Relaxed structures from a DFT study of a Si vacancy near the interface of SiO2 on Si0.75Ge0.25(001) strained to Si

They can include metastable forms and reference structures, such as a clean host or a free molecule. Learned potentials proposed many of the starting structures, and made any amorphous part.

A periodic cell (Ge20H6O69Si112, charge -3, net moment 1 μB), relaxed in r2SCAN:
207
Lattice="10.8886 0 0 0 10.8886 0 0.5327 0.1803 30.2467" pbc="T T T"
O 2.599 8.389 0.151
O 8.366 2.691 0.279
Si 3.862 9.357 0.636
Si 4.322 4.252 0.713
Si 9.563 8.825 0.72
Si 1.331 1.253 0.78
Si 7.324 1.51 0.791
Si 7.575 7.348 0.765
Si 1.192 7.657 0.776
Si 9.463 3.788 0.884
Si 2.645 5.615 1.889
Si 5.608 8.187 1.865
Si 8.399 5.535 2.048
Si 8.487 10.707 2.031
Si 5.687 2.777 2.059
Si 2.803 10.86 2.084
Si 0.086 2.612 2.2
Si 1.416 9.213 3.147
Si 9.869 6.992 3.222
Si 4.22 1.398 3.319
Si 1.515 4.104 3.349
Si 4.237 6.783 3.253
Si 6.918 9.518 3.34
Si 7.045 4.122 3.392
Si 9.664 1.223 3.503
Si 8.331 8.111 4.649
Si 2.913 8.18 4.645
Si 2.885 2.746 4.711
Ge 5.561 5.416 4.723
Ge 0.098 5.472 4.709
Ge 0.195 10.656 4.703
Ge 5.563 10.891 4.732
Si 8.357 2.712 4.771
Ge 1.522 1.303 6.078
Si 4.212 4.058 6.146
Si 9.7 4.055 6.149
Ge 1.573 6.805 6.101
Ge 6.968 6.823 6.126
Si 9.625 9.436 6.131
Si 4.207 9.488 6.118
Ge 6.962 1.378 6.159
Si 0.151 2.676 7.502
Si 5.573 2.731 7.531
Si 2.887 5.421 7.531
Si 8.324 5.401 7.502
Si 0.138 8.129 7.493
Si 5.569 8.17 7.518
Si 2.878 10.85 7.503
Si 8.33 10.847 7.516
Si 9.659 1.349 8.886
Si 4.206 1.358 8.856
Si 1.534 4.021 8.863
Si 6.974 4.058 8.884
Si 4.218 6.814 8.897
Si 9.677 6.77 8.857
Si 1.502 9.487 8.856
Si 6.951 9.506 8.88
Ge 11.024 5.368 10.24
Si 8.324 8.135 10.202
Ge 5.549 10.885 10.249
Si 2.899 2.71 10.253
Si 8.321 2.718 10.266
Ge 5.586 5.411 10.269
Si 2.86 8.178 10.253
Ge 11.011 10.828 10.265
Si 9.614 9.445 11.634
Ge 1.543 1.345 11.662
Ge 6.914 1.397 11.696
Si 4.231 4.041 11.676
Si 9.669 4.038 11.682
Ge 1.53 6.766 11.661
Ge 6.991 6.811 11.681
Si 4.172 9.549 11.66
Si 11.041 2.696 13.022
Si 2.927 5.394 13.049
Si 10.941 8.082 12.99
Si 5.555 8.216 12.972
Si 8.247 10.787 12.969
Si 5.532 2.762 13.142
Si 8.347 5.401 13.073
Si 2.87 10.872 13.114
Si 9.618 1.263 14.235
Si 1.426 9.406 14.301
Si 1.567 4.024 14.384
Si 4.268 6.866 14.353
Si 6.883 9.502 14.406
Si 4.178 1.407 14.537
Si 6.981 4.109 14.48
Si 9.645 6.783 14.477
Si 10.887 10.714 15.56
Si 8.377 2.624 15.671
Si 2.806 8.135 15.684
Ge 11.093 5.385 15.782
Ge 5.764 5.712 15.818
Si 8.263 8.191 15.782
Si 3.025 2.951 15.918
Ge 5.578 10.9 15.877
O 1.055 0.827 16.332
Si 10.072 3.598 16.951
Si 7.297 1.144 17.126
Si 4.201 4.583 17.058
Si 1.807 6.548 17.099
Si 3.959 9.594 17.075
Si 9.402 9.731 17.062
Si 0.805 1.992 17.424
O 2.316 2.599 17.43
Ge 6.923 7.158 17.49
O 3.022 5.583 17.647
O 8.363 10.884 17.645
H 3.036 10.511 17.803
O 5.009 3.966 18.343
H 9.641 3.965 18.315
O 6.807 1.998 18.445
O 1.091 7.183 18.431
O 9.981 8.951 18.403
Si 5.333 8.551 18.598
O 11.217 1.251 18.792
Si 6.313 3.394 19.093
Si 10.619 7.659 19.147
O 7.539 4.463 19.179
O 9.575 6.407 19.21
Si 7.987 6.027 19.382
O 5.933 9.839 19.468
O 4.733 7.54 19.769
Si 10.91 1.251 20.363
O 5.83 3.103 20.6
O 11.026 8.138 20.647
O 9.315 1.188 20.714
O 4.627 0.791 21.015
O 0.648 2.599 20.972
O 7.734 6.332 20.986
Si 5.626 10.412 20.951
O 0.677 10.78 20.977
O 3.241 2.972 21.261
Si 4.546 7.681 21.371
Si 4.705 2.346 21.464
Si 10.904 9.435 21.599
O 7.017 10.915 21.585
O 1.58 4.971 21.664
O 3.023 7.276 21.742
Si 8.578 0.269 21.839
Si 1.775 3.353 21.838
O 4.914 9.21 21.789
O 9.323 9.718 21.851
O 5.504 6.69 22.206
Si 7.001 6.13 22.421
Si 2.317 6.085 22.579
O 6.955 4.572 22.883
O 5.203 2.529 22.997
O 0.746 9.162 23.005
O 8.747 0.989 23.268
O 1.543 2.845 23.352
O 3.457 5.263 23.38
O 7.679 6.981 23.625
O 1.313 6.705 23.673
Si 6.18 3.511 23.844
H 1.95 3.291 24.104
Si 0.632 8.075 24.194
O 9.988 7.751 24.496
Si 8.119 1.248 24.732
O 7.207 2.585 24.67
O 5.299 4.345 24.914
Si 3.904 5.153 24.926
Si 8.55 7.239 24.974
O 7.224 10.836 25.145
O 4.082 6.625 25.545
O 1.336 8.645 25.506
O 2.701 4.307 25.61
O 9.361 1.52 25.723
O 8.683 5.842 25.787
O 7.94 8.409 25.922
O 5.434 8.887 25.92
H 2.842 10.611 25.974
Si 6.873 9.613 26.167
O 0.717 2.84 26.499
Si 4.547 7.725 26.65
Si 2.143 9.498 26.628
Si 10.124 2.298 26.927
Si 1.999 3.718 26.959
O 9.261 3.636 27.251
Si 8.929 5.228 27.282
O 3.24 8.46 27.251
O 3.079 2.736 27.639
O 6.869 10.27 27.641
O 5.24 4.255 27.682
O 1.116 10.089 27.711
O 5.404 6.925 27.764
O 1.641 4.97 27.902
O 10.148 6.067 27.948
O 5.336 1.546 28.027
O 10.29 1.2 28.101
O 7.556 5.411 28.093
Si 4.537 2.923 28.32
Si 5.98 5.534 28.388
Si 6.109 0.3 28.758
Si 11.028 10.801 28.805
Si 0.54 5.668 28.898
O 10.004 9.7 29.391
O 5.045 10.249 29.524
H 7.799 7.289 29.578
O 7.223 0.963 29.704
O 1.203 6.914 29.652
O 4.396 3.248 29.888
O 10.894 4.486 29.852
O 5.7 5.482 29.976
O 0.991 0.429 30.057
H 2.467 2.38 30.091

A periodic cell (Ge20H6O69Si112, charge -2), relaxed in r2SCAN:
207
Lattice="10.8886 0 0 0 10.8886 0 0.5327 0.1803 30.2467" pbc="T T T"
O 2.604 8.381 0.145
O 8.363 2.692 0.281
Si 3.861 9.354 0.632
Si 4.316 4.248 0.701
Si 1.202 7.634 0.742
Si 9.55 8.817 0.71
Si 1.325 1.242 0.777
Si 7.321 1.508 0.781
Si 7.565 7.34 0.758
Si 9.462 3.788 0.879
Si 2.64 5.611 1.882
Si 5.603 8.183 1.86
Si 5.68 2.773 2.05
Si 8.395 5.536 2.044
Si 8.483 10.704 2.022
Si 2.792 10.848 2.086
Si 0.085 2.61 2.195
Si 1.4 9.206 3.148
Si 4.228 6.784 3.246
Si 9.864 6.997 3.221
Si 4.212 1.394 3.31
Si 1.507 4.105 3.344
Si 6.914 9.515 3.332
Si 7.04 4.119 3.382
Si 9.661 1.218 3.495
Si 8.325 8.111 4.646
Si 2.906 8.18 4.639
Si 2.879 2.745 4.704
Ge 5.554 5.412 4.711
Ge 0.092 5.473 4.702
Ge 0.19 10.654 4.698
Ge 5.556 10.889 4.723
Si 8.353 2.71 4.76
Ge 1.513 1.302 6.068
Ge 6.958 1.374 6.146
Si 4.208 4.055 6.138
Si 9.695 4.053 6.139
Ge 1.569 6.803 6.093
Ge 6.959 6.818 6.114
Si 9.62 9.435 6.126
Si 4.202 9.486 6.109
Si 0.147 2.675 7.492
Si 5.572 2.728 7.52
Si 2.883 5.421 7.522
Si 8.317 5.4 7.489
Si 0.136 8.127 7.485
Si 5.564 8.166 7.507
Si 8.324 10.848 7.508
Si 2.872 10.851 7.492
Si 4.202 1.357 8.844
Si 9.672 6.766 8.845
Si 1.496 9.488 8.849
Si 9.656 1.346 8.88
Si 1.53 4.02 8.853
Si 6.967 4.058 8.875
Si 4.215 6.811 8.889
Si 6.945 9.502 8.867
Si 2.899 2.712 10.248
Ge 11.019 5.367 10.233
Si 8.321 8.134 10.197
Ge 5.544 10.88 10.239
Si 8.318 2.719 10.266
Ge 5.586 5.416 10.266
Si 2.858 8.178 10.254
Ge 11.014 10.835 10.263
Ge 1.52 6.764 11.648
Si 9.616 9.45 11.623
Ge 1.546 1.346 11.658
Ge 6.905 1.389 11.68
Si 4.231 4.048 11.673
Si 9.67 4.041 11.681
Ge 6.991 6.809 11.675
Si 4.177 9.546 11.66
Si 11.052 2.697 13.029
Si 10.948 8.08 12.993
Si 5.566 8.215 12.979
Si 8.241 10.799 12.969
Si 5.548 2.76 13.142
Si 2.922 5.412 13.05
Si 8.347 5.41 13.079
Si 2.87 10.883 13.118
Si 9.62 1.269 14.238
Si 1.427 9.413 14.304
Si 1.563 4.039 14.394
Si 4.274 6.871 14.359
Si 6.887 9.508 14.414
Si 4.192 1.403 14.547
Si 6.985 4.116 14.487
Si 9.652 6.782 14.488
Si 10.902 10.731 15.579
Si 8.381 2.631 15.687
Si 2.81 8.141 15.696
Ge 11.099 5.395 15.806
Ge 5.774 5.722 15.833
Si 8.268 8.195 15.8
Si 3.031 2.958 15.932
Ge 5.59 10.904 15.894
O 1.069 0.852 16.33
Si 10.079 3.603 16.97
Si 7.307 1.15 17.145
Si 4.212 4.588 17.072
Si 1.817 6.558 17.12
Si 3.965 9.601 17.084
Si 9.415 9.736 17.081
Si 0.814 1.997 17.445
O 2.322 2.611 17.439
Ge 6.931 7.167 17.507
O 3.031 5.589 17.653
O 8.376 10.892 17.652
H 3.038 10.525 17.797
O 5.021 3.968 18.349
H 9.643 3.972 18.331
O 1.103 7.192 18.446
O 9.997 8.955 18.41
O 6.816 2.005 18.455
Si 5.335 8.56 18.613
O 0.332 1.237 18.793
Si 6.321 3.4 19.11
O 7.546 4.471 19.175
O 9.584 6.413 19.211
Si 10.63 7.665 19.168
Si 7.999 6.03 19.399
O 5.933 9.852 19.468
O 4.735 7.543 19.77
Si 10.918 1.249 20.373
O 5.838 3.108 20.611
O 9.323 1.189 20.716
O 11.031 8.143 20.663
O 4.634 0.798 21.018
O 0.661 2.606 20.953
O 7.742 6.334 20.994
Si 5.63 10.418 20.959
O 0.688 10.781 20.986
O 3.249 2.981 21.256
Si 4.546 7.681 21.377
Si 4.708 2.352 21.476
Si 10.913 9.441 21.62
O 7.025 10.914 21.582
O 1.582 4.976 21.659
O 3.024 7.278 21.741
Si 8.584 0.274 21.848
Si 1.78 3.359 21.834
O 4.918 9.212 21.787
O 9.332 9.725 21.862
O 5.507 6.687 22.199
Si 7.002 6.129 22.432
Si 2.318 6.087 22.581
O 6.96 4.57 22.885
O 5.204 2.533 23.006
O 0.755 9.166 23.022
O 8.743 1.002 23.27
O 1.543 2.841 23.341
O 3.459 5.263 23.377
O 7.673 6.985 23.631
O 1.315 6.705 23.674
Si 6.183 3.515 23.854
H 1.947 3.279 24.1
Si 0.632 8.071 24.206
O 9.986 7.745 24.492
Si 8.114 1.246 24.738
O 7.205 2.586 24.682
O 5.303 4.356 24.916
Si 3.9 5.151 24.926
Si 8.549 7.238 24.978
O 7.22 10.832 25.14
O 4.064 6.623 25.549
O 1.328 8.631 25.525
O 2.701 4.292 25.601
O 9.355 1.506 25.731
O 8.679 5.838 25.787
O 7.944 8.409 25.927
O 5.434 8.878 25.909
H 2.832 10.607 25.966
Si 6.87 9.608 26.162
O 0.714 2.825 26.489
Si 4.544 7.723 26.647
Si 2.143 9.496 26.633
Si 10.122 2.289 26.927
Si 1.994 3.704 26.946
O 9.262 3.629 27.252
Si 8.923 5.219 27.279
O 3.246 8.466 27.257
O 3.071 2.725 27.637
O 6.86 10.264 27.638
O 5.228 4.253 27.68
O 1.124 10.089 27.724
O 5.405 6.922 27.759
O 1.632 4.958 27.887
O 10.138 6.061 27.95
O 5.334 1.546 28.025
O 10.29 1.198 28.108
O 7.55 5.398 28.093
Si 4.529 2.919 28.314
Si 5.974 5.53 28.381
Si 6.107 0.299 28.751
Si 11.025 10.796 28.807
Si 0.538 5.658 28.881
O 10 9.687 29.386
O 5.045 10.256 29.532
O 1.212 6.908 29.625
H 7.789 7.278 29.573
O 7.225 0.961 29.695
O 4.385 3.243 29.884
O 10.901 4.489 29.857
O 5.693 5.48 29.972
O 0.969 0.414 30.077
H 2.462 2.358 30.078

A periodic cell (Ge20H6O69Si112, charge -2), relaxed in r2SCAN:
207
Lattice="10.8886 0 0 0 10.8886 0 0.5327 0.1803 30.2467" pbc="T T T"
O 8.367 2.724 0.232
Si 3.881 9.193 0.56
Si 1.286 1.266 0.69
Si 4.452 4.135 0.68
Si 2.001 7.371 0.683
Si 7.375 7.385 0.742
Si 9.167 8.97 0.746
Si 7.289 1.573 0.772
Si 9.442 3.825 0.881
Si 2.884 0.02 1.883
Si 2.873 5.451 1.864
O 1.267 8.248 1.876
Si 8.302 5.568 1.984
Si 5.522 8.18 1.964
Si 8.302 10.779 2.037
Si 5.726 2.761 2.072
Si 0.05 2.594 2.17
Si 1.649 9.324 3.122
Si 9.698 7.026 3.197
Si 4.221 1.391 3.282
Si 1.475 4.11 3.291
Si 4.256 6.723 3.32
Si 7.059 4.123 3.401
Si 6.827 9.545 3.384
Si 9.626 1.195 3.465
Ge 10.934 5.511 4.633
Ge 0.138 10.581 4.615
Si 2.845 2.739 4.65
Si 2.92 8.103 4.676
Si 8.239 8.116 4.664
Si 8.356 2.696 4.753
Ge 5.577 5.371 4.764
Ge 5.491 10.897 4.765
Ge 1.489 1.257 5.998
Ge 6.931 1.385 6.146
Si 4.172 4.024 6.128
Si 9.693 4.056 6.104
Ge 1.501 6.794 6.095
Si 9.585 9.409 6.111
Si 4.16 9.477 6.139
Ge 6.93 6.815 6.158
Si 11.006 2.64 7.442
Si 5.535 2.718 7.526
Si 2.839 5.397 7.496
Si 8.309 5.384 7.483
Si 10.973 8.12 7.494
Si 5.512 8.151 7.532
Si 2.819 10.837 7.487
Si 8.297 10.836 7.487
Si 4.164 1.339 8.837
Si 1.5 3.984 8.822
Si 1.452 9.483 8.849
Si 9.619 1.337 8.863
Si 6.943 4.052 8.867
Si 4.157 6.792 8.883
Si 9.639 6.751 8.853
Si 6.92 9.493 8.859
Si 2.866 2.697 10.237
Ge 10.994 5.338 10.215
Si 8.288 8.12 10.192
Si 2.818 8.164 10.242
Ge 5.513 10.863 10.229
Si 8.286 2.707 10.251
Ge 5.55 5.405 10.254
Ge 10.969 10.83 10.26
Ge 1.488 6.751 11.639
Si 9.575 9.443 11.619
Si 4.138 9.534 11.647
Ge 1.509 1.34 11.654
Ge 6.872 1.384 11.673
Si 4.195 4.035 11.663
Si 9.631 4.031 11.67
Ge 6.949 6.806 11.67
Si 11.01 2.693 13.02
Si 2.892 5.4 13.038
Si 10.907 8.068 12.978
Si 5.522 8.211 12.975
Si 8.203 10.789 12.959
Si 5.504 2.752 13.133
Si 8.31 5.401 13.063
Si 2.836 10.867 13.104
Si 9.581 1.26 14.226
Si 1.395 9.399 14.293
Si 1.53 4.035 14.378
Si 4.236 6.864 14.354
Si 6.849 9.504 14.408
Si 4.151 1.394 14.535
Si 6.947 4.11 14.473
Si 9.609 6.78 14.474
Si 10.864 10.72 15.56
Si 8.342 2.625 15.67
Si 2.782 8.137 15.695
Ge 11.065 5.398 15.786
Ge 5.741 5.718 15.826
Si 8.238 8.193 15.785
Si 3 2.956 15.913
Ge 5.55 10.898 15.892
O 1.03 0.84 16.319
Si 10.042 3.605 16.941
Si 7.271 1.149 17.138
Si 4.179 4.583 17.065
Si 1.784 6.553 17.109
Si 3.937 9.589 17.101
Si 9.38 9.736 17.066
Si 0.776 2.002 17.415
O 2.287 2.608 17.42
Ge 6.909 7.166 17.498
O 2.996 5.58 17.65
O 8.341 10.89 17.644
H 3.006 10.509 17.814
O 4.989 3.962 18.345
H 9.612 3.97 18.306
O 1.076 7.193 18.439
O 9.966 8.958 18.399
O 6.789 2.005 18.455
Si 5.337 8.565 18.626
O 11.181 1.269 18.779
Si 6.297 3.404 19.102
O 7.522 4.475 19.167
O 9.565 6.419 19.215
Si 10.606 7.674 19.158
Si 7.979 6.032 19.393
O 5.939 9.862 19.478
O 4.787 7.541 19.806
Si 10.91 1.278 20.359
O 5.825 3.129 20.614
O 9.323 1.218 20.739
O 11.015 8.167 20.65
O 0.66 2.629 20.946
O 4.649 0.809 21.029
O 7.734 6.322 20.997
Si 5.65 10.433 20.968
O 0.694 10.808 20.952
O 3.243 2.98 21.279
Si 4.587 7.698 21.408
Si 4.709 2.363 21.484
O 1.595 5 21.641
Si 10.934 9.471 21.602
O 7.044 10.928 21.603
O 3.057 7.298 21.749
Si 1.774 3.382 21.83
O 4.944 9.233 21.81
Si 8.599 0.303 21.877
O 9.364 9.763 21.905
O 5.546 6.728 22.27
Si 7.034 6.127 22.451
Si 2.33 6.108 22.565
O 6.964 4.568 22.903
O 5.204 2.541 23.017
O 0.83 9.201 22.98
O 8.757 1.041 23.299
O 1.51 2.893 23.346
O 3.462 5.277 23.369
O 7.77 6.938 23.649
O 1.32 6.728 23.656
Si 6.177 3.521 23.87
H 1.911 3.343 24.097
Si 0.694 8.125 24.175
O 10.038 7.874 24.485
O 7.186 2.594 24.718
Si 8.139 1.285 24.771
O 5.295 4.376 24.926
Si 3.916 5.208 24.912
Si 8.646 7.261 24.978
O 7.285 10.842 25.178
O 4.122 6.691 25.503
O 1.434 8.668 25.481
O 2.702 4.42 25.638
O 9.376 1.613 25.759
O 8.902 5.897 25.822
O 7.97 8.388 25.929
O 5.472 8.912 26.016
H 2.854 10.645 26.148
Si 6.937 9.612 26.194
O 0.775 2.9 26.53
Si 4.575 7.72 26.677
Si 2.154 9.475 26.69
Si 10.184 2.353 26.958
Si 2.057 3.779 26.984
O 9.379 3.713 27.348
Si 9.075 5.313 27.336
O 3.256 8.426 27.311
O 3.161 2.778 27.588
O 5.436 4.138 27.69
O 7.002 10.264 27.668
O 5.383 6.832 27.77
O 1.052 9.962 27.761
O 5.298 1.42 28.004
O 1.741 4.998 28
O 10.366 1.222 28.102
O 7.658 5.514 28.069
O 10.276 6.159 28.058
Si 4.614 2.859 28.292
Si 6.079 5.481 28.367
Si 6.14 0.23 28.751
Si 10.982 10.765 28.815
Si 0.676 5.745 28.994
O 9.858 9.762 29.387
O 5.135 10.068 29.464
H 7.549 7.37 29.564
O 7.161 1.001 29.718
O 1.43 6.981 29.765
H 2.331 2.386 29.93
O 4.437 3.166 29.865
O 10.991 4.603 29.971
O 5.807 5.385 29.958
O 0.968 0.326 30.085

A periodic cell (Ge20H6O69Si112, charge -1, net moment 1 μB), relaxed in r2SCAN:
207
Lattice="10.8886 0 0 0 10.8886 0 0.5327 0.1803 30.2467" pbc="T T T"
O 8.355 2.729 0.233
Si 3.873 9.192 0.545
Si 1.276 1.249 0.678
Si 4.429 4.139 0.667
Si 1.982 7.375 0.67
Si 7.349 7.351 0.736
Si 9.073 9.002 0.736
Si 7.271 1.582 0.762
Si 9.438 3.824 0.874
Si 2.877 0.014 1.877
Si 2.857 5.458 1.857
O 1.248 8.266 1.856
Si 8.297 5.557 1.993
Si 5.52 8.182 1.958
Si 8.281 10.803 2.048
Si 5.701 2.763 2.061
Si 0.056 2.596 2.153
Si 1.631 9.327 3.113
Si 9.695 7.03 3.184
Si 4.207 1.39 3.276
Si 1.467 4.111 3.285
Si 4.251 6.716 3.315
Si 7.035 4.117 3.394
Si 6.819 9.541 3.39
Si 9.632 1.207 3.46
Si 2.835 2.74 4.648
Ge 10.914 5.504 4.619
Ge 0.131 10.586 4.615
Si 8.346 2.698 4.749
Si 2.905 8.104 4.669
Si 8.235 8.116 4.663
Ge 5.566 5.368 4.764
Ge 5.483 10.903 4.762
Ge 1.481 1.257 5.996
Ge 6.929 1.382 6.14
Si 4.165 4.019 6.128
Si 9.684 4.055 6.105
Ge 1.491 6.779 6.079
Si 9.582 9.409 6.109
Si 4.155 9.476 6.128
Ge 6.925 6.808 6.15
Si 11.005 2.644 7.444
Si 5.537 2.716 7.522
Si 2.836 5.401 7.494
Si 8.304 5.385 7.484
Si 10.98 8.116 7.484
Si 5.518 8.151 7.521
Si 2.816 10.838 7.482
Si 8.295 10.839 7.486
Si 4.166 1.338 8.833
Si 1.496 3.989 8.824
Si 9.642 6.75 8.848
Si 1.45 9.479 8.846
Si 9.624 1.337 8.859
Si 6.937 4.053 8.867
Si 4.163 6.792 8.88
Si 6.916 9.495 8.856
Si 2.869 2.7 10.236
Ge 10.995 5.343 10.218
Si 8.288 8.124 10.192
Si 2.819 8.167 10.246
Ge 5.513 10.867 10.231
Si 8.287 2.709 10.252
Ge 5.553 5.409 10.256
Ge 10.975 10.831 10.257
Ge 1.515 1.338 11.65
Ge 1.49 6.748 11.638
Si 9.583 9.444 11.618
Ge 6.875 1.381 11.669
Si 4.202 4.037 11.663
Si 9.639 4.03 11.671
Ge 6.956 6.804 11.669
Si 4.147 9.532 11.651
Si 11.025 2.692 13.023
Si 2.9 5.407 13.043
Si 10.923 8.072 12.982
Si 5.538 8.21 12.978
Si 8.209 10.793 12.963
Si 5.522 2.753 13.134
Si 8.32 5.404 13.068
Si 2.844 10.875 13.108
Si 9.591 1.263 14.229
Si 1.407 9.403 14.299
Si 1.54 4.037 14.385
Si 4.251 6.864 14.36
Si 6.86 9.505 14.414
Si 4.167 1.395 14.54
Si 6.958 4.113 14.48
Si 9.627 6.779 14.477
Si 10.88 10.729 15.569
Si 8.356 2.63 15.678
Si 2.796 8.141 15.699
Ge 11.079 5.4 15.796
Ge 5.757 5.722 15.835
Si 8.251 8.195 15.792
Si 3.013 2.959 15.923
Ge 5.565 10.901 15.898
O 1.046 0.856 16.311
Si 10.056 3.608 16.952
Si 7.285 1.153 17.145
Si 4.195 4.584 17.074
Si 1.799 6.558 17.119
Si 3.951 9.593 17.103
Si 9.397 9.738 17.075
Si 0.79 2.003 17.426
O 2.3 2.612 17.424
Ge 6.926 7.169 17.507
O 3.012 5.585 17.649
O 8.356 10.893 17.642
H 3.017 10.519 17.803
O 5.005 3.964 18.348
H 9.622 3.978 18.313
O 1.09 7.197 18.443
O 9.981 8.957 18.402
O 6.802 2.008 18.456
Si 5.349 8.571 18.632
O 11.188 1.252 18.775
Si 6.311 3.405 19.112
O 7.537 4.476 19.164
O 9.58 6.422 19.22
Si 10.621 7.677 19.17
Si 7.997 6.029 19.405
O 5.949 9.869 19.474
O 4.795 7.543 19.801
Si 10.921 1.278 20.361
O 5.839 3.13 20.619
O 9.334 1.222 20.741
O 11.028 8.173 20.658
O 0.675 2.638 20.921
O 4.655 0.814 21.023
O 7.744 6.318 21.003
Si 5.658 10.439 20.969
O 0.706 10.812 20.961
O 3.254 2.991 21.27
Si 4.592 7.701 21.406
Si 4.715 2.366 21.485
O 1.599 5.007 21.633
Si 10.943 9.477 21.613
O 7.052 10.934 21.598
O 3.061 7.302 21.744
Si 1.782 3.389 21.818
O 4.952 9.235 21.804
Si 8.606 0.309 21.878
O 9.371 9.768 21.906
O 5.548 6.727 22.262
Si 7.034 6.125 22.455
Si 2.333 6.112 22.561
O 6.961 4.567 22.911
O 5.205 2.539 23.02
O 0.83 9.206 22.995
O 8.758 1.047 23.302
O 1.51 2.89 23.329
O 3.464 5.278 23.365
O 1.328 6.732 23.656
O 7.764 6.94 23.652
Si 6.174 3.519 23.876
H 1.907 3.338 24.084
Si 0.693 8.121 24.182
O 10.038 7.859 24.489
O 7.183 2.593 24.726
Si 8.135 1.283 24.771
O 5.287 4.37 24.932
Si 3.909 5.206 24.91
Si 8.643 7.255 24.98
O 7.28 10.837 25.173
O 4.114 6.687 25.506
O 1.422 8.661 25.498
O 2.689 4.421 25.633
O 9.367 1.601 25.771
O 8.887 5.888 25.825
O 7.969 8.385 25.933
O 5.468 8.909 26.015
Si 6.934 9.608 26.187
H 2.834 10.648 26.167
O 0.765 2.893 26.537
Si 4.571 7.718 26.675
Si 2.146 9.468 26.701
Si 10.175 2.345 26.964
Si 2.047 3.777 26.976
Si 9.065 5.304 27.335
O 3.255 8.425 27.319
O 9.373 3.705 27.36
O 3.153 2.777 27.58
O 5.431 4.135 27.693
O 6.998 10.262 27.663
O 5.381 6.833 27.771
O 1.05 9.945 27.789
O 5.29 1.421 28.008
O 1.736 4.994 28
O 10.362 1.212 28.113
O 7.654 5.507 28.083
O 10.265 6.156 28.057
Si 4.601 2.859 28.285
Si 6.072 5.48 28.363
Si 6.136 0.228 28.74
Si 10.97 10.752 28.822
Si 0.667 5.745 28.983
O 9.841 9.742 29.393
O 5.132 10.066 29.46
H 7.534 7.361 29.555
O 7.158 0.993 29.716
O 1.41 6.987 29.762
H 2.317 2.337 29.889
O 4.412 3.168 29.861
O 10.984 4.611 29.975
O 5.794 5.388 29.958
O 0.923 0.299 30.125
